Relaxed crystal structures

NaYIrH6 (F-43m), relaxed in r2SCAN:
{"group": "F-43m", "cell": {"a": 7.061}, "sites": [["Na", "4a", 0, 0, 0], ["Y", "4b", 0.5, 0.5, 0.5], ["Ir", "4c", 0.25, 0.25, 0.25], ["H", "24g", 0.009, 0.25, 0.25]]}

ScIrH6 (R-3m), relaxed in r2SCAN:
{"group": "R-3m", "cell": {"a": 6.156, "c": 5.56}, "sites": [["Ir", "3a", 0, 0, 0], ["Sc", "3b", 0, 0, 0.5], ["H", "18h", 0.1243, -0.1243, 0.1801]]}

ScIrH3 (Cmcm), relaxed in r2SCAN:
{"group": "Cmcm", "cell": {"a": 3.684, "b": 10.816, "c": 4.439}, "sites": [["Sc", "4c", 0, 0.1235, 0.25], ["Ir", "4c", 0, 0.4159, 0.25], ["H", "4c", 0, 0.914, 0.25], ["H", "8f", 0, 0.3081, 0.5127]]}

TiCoH3 (Cmcm), relaxed in r2SCAN:
{"group": "Cmcm", "cell": {"a": 3.333, "b": 9.923, "c": 4.136}, "sites": [["Ti", "4c", 0, 0.132, 0.25], ["Co", "4c", 0, 0.425, 0.25], ["H", "4c", 0, 0.927, 0.25], ["H", "8f", 0, 0.3089, 0.5115]]}

Li2PtH6 (Fm-3m), relaxed in r2SCAN:
{"group": "Fm-3m", "cell": {"a": 6.691}, "sites": [["Pt", "4a", 0, 0, 0], ["Li", "8c", 0.25, 0.25, 0.25], ["H", "24e", 0.2436, 0, 0]]}

K2SiH6 (Fm-3m), relaxed in r2SCAN:
{"group": "Fm-3m", "cell": {"a": 7.755}, "sites": [["Si", "4a", 0, 0, 0], ["K", "8c", 0.25, 0.25, 0.25], ["H", "24e", 0.2068, 0, 0]]}

BaSiH6 (R-3m), relaxed in r2SCAN:
{"group": "R-3m", "cell": {"a": 6.861, "c": 6.567}, "sites": [["Si", "3a", 0, 0, 0], ["Ba", "3b", 0, 0, 0.5], ["H", "18h", 0.1074, -0.1074, 0.1451]]}

SrSiH6 (C2/c), relaxed in r2SCAN:
{"group": "C2/c", "cell": {"a": 8.511, "b": 4.398, "c": 8.49, "beta": 102.09}, "sites": [["Sr", "4e", 0, 0.1198, 0.25], ["Si", "4c", 0.25, 0.25, 0], ["H", "8f", 0.0871, 0.3836, 0.8941], ["H", "8f", 0.1519, 0.0404, 0.5364], ["H", "8f", 0.2179, 0.4136, 0.1568]]}

ScIrH3 (P4/mbm), relaxed in r2SCAN:
{"group": "P4/mbm", "cell": {"a": 5.01, "c": 3.566}, "sites": [["Sc", "2c", 0, 0.5, 0.5], ["Ir", "2a", 0, 0, 0], ["H", "2b", 0, 0, 0.5], ["H", "4g", 0.2197, 0.7197, 0]]}

ScIrH3 (P-3m1), relaxed in r2SCAN:
{"group": "P-3m1", "cell": {"a": 4.541, "c": 5.562}, "sites": [["Ir", "2d", "1/3", "2/3", 0.1549], ["Sc", "2d", "1/3", "2/3", 0.6912], ["H", "6i", 0.1553, -0.1553, 0.314]]}
